Relaxed structures: F-43m InAs(110) on F-43m ZnTe(110)

1 cell of InAs(110) on 1 of ZnTe(110), with [1-10] along [1-10]; the film is strained by +0.0% and +0.0% in the plane and +0.1% along its normal. The learned potential PET-MAD placed the film on the substrate, for up to three pairs of terminations. DFT then relaxed up to 6 Å on each side of the interface, with the rest of the substrate held and the rest of the film rigid, and the same atoms of each slab alone.

The interface (11 As, 11 In, 9 Te and 9 Zn atoms), relaxed in r2SCAN+rVV10:
40
Lattice="4.303 0 0 0 6.0853 0 0 0 56" pbc="T T F"
Te 2.148 4.4 7.363
Zn 4.298 5.62 8.091
Zn 2.15 3.059 9.624
Te 4.3 1.528 9.728
Te 2.152 4.547 11.832
Zn 0.001 6.075 11.875
Te 0 1.521 13.998
Zn 2.151 3.043 13.998
Zn 0 0 16.149
Te 2.151 4.564 16.149
Te 0 1.521 18.301
Zn 2.151 3.043 18.301
Te 2.154 4.571 20.44
Zn 0.003 0.003 20.453
Te 0.005 1.519 22.607
Zn 2.157 3.031 22.569
Te 2.158 4.597 24.693
Zn 0.006 0.056 24.82
As 0.007 1.41 26.824
In 2.159 2.895 26.982
In 0.006 6.02 29.003
As 2.157 4.5 29.054
As 0.004 1.442 31.172
In 2.155 2.962 31.191
As 2.154 4.492 33.331
In 0.002 6.014 33.331
As 0.002 1.45 35.486
In 2.154 2.971 35.486
As 2.154 4.492 37.641
In 0.002 6.014 37.641
As 0.002 1.45 39.796
In 2.154 2.971 39.796
As 2.154 4.492 41.952
In 0.002 6.014 41.952
As 0.005 1.418 44.127
In 2.157 2.952 44.071
As 2.156 4.501 46.224
In 0.006 6.024 46.342
In 2.154 2.534 47.924
As 0.002 1.245 48.656

The strained slab of F-43m InAs(110) alone (11 As and 11 In atoms), relaxed in r2SCAN+rVV10:
22
Lattice="4.303 0 0 0 6.0853 0 0 0 35.84" pbc="T T F"
As 0 1.242 6.905
In 2.151 2.531 7.637
In 0.004 6.021 9.22
As 2.154 4.498 9.336
As 0.002 1.415 11.435
In 2.154 2.949 11.49
As 2.151 4.489 13.61
In 0 6.01 13.61
As 0 1.446 15.765
In 2.151 2.968 15.765
As 2.151 4.489 17.92
In 0 6.01 17.92
As 0 1.446 20.075
In 2.151 2.968 20.075
As 2.151 4.489 22.23
In 0 6.01 22.23
In 2.154 2.949 24.349
As 0.002 1.415 24.406
As 2.154 4.498 26.503
In 0.004 6.021 26.62
In 2.151 2.531 28.203
As 0 1.242 28.935
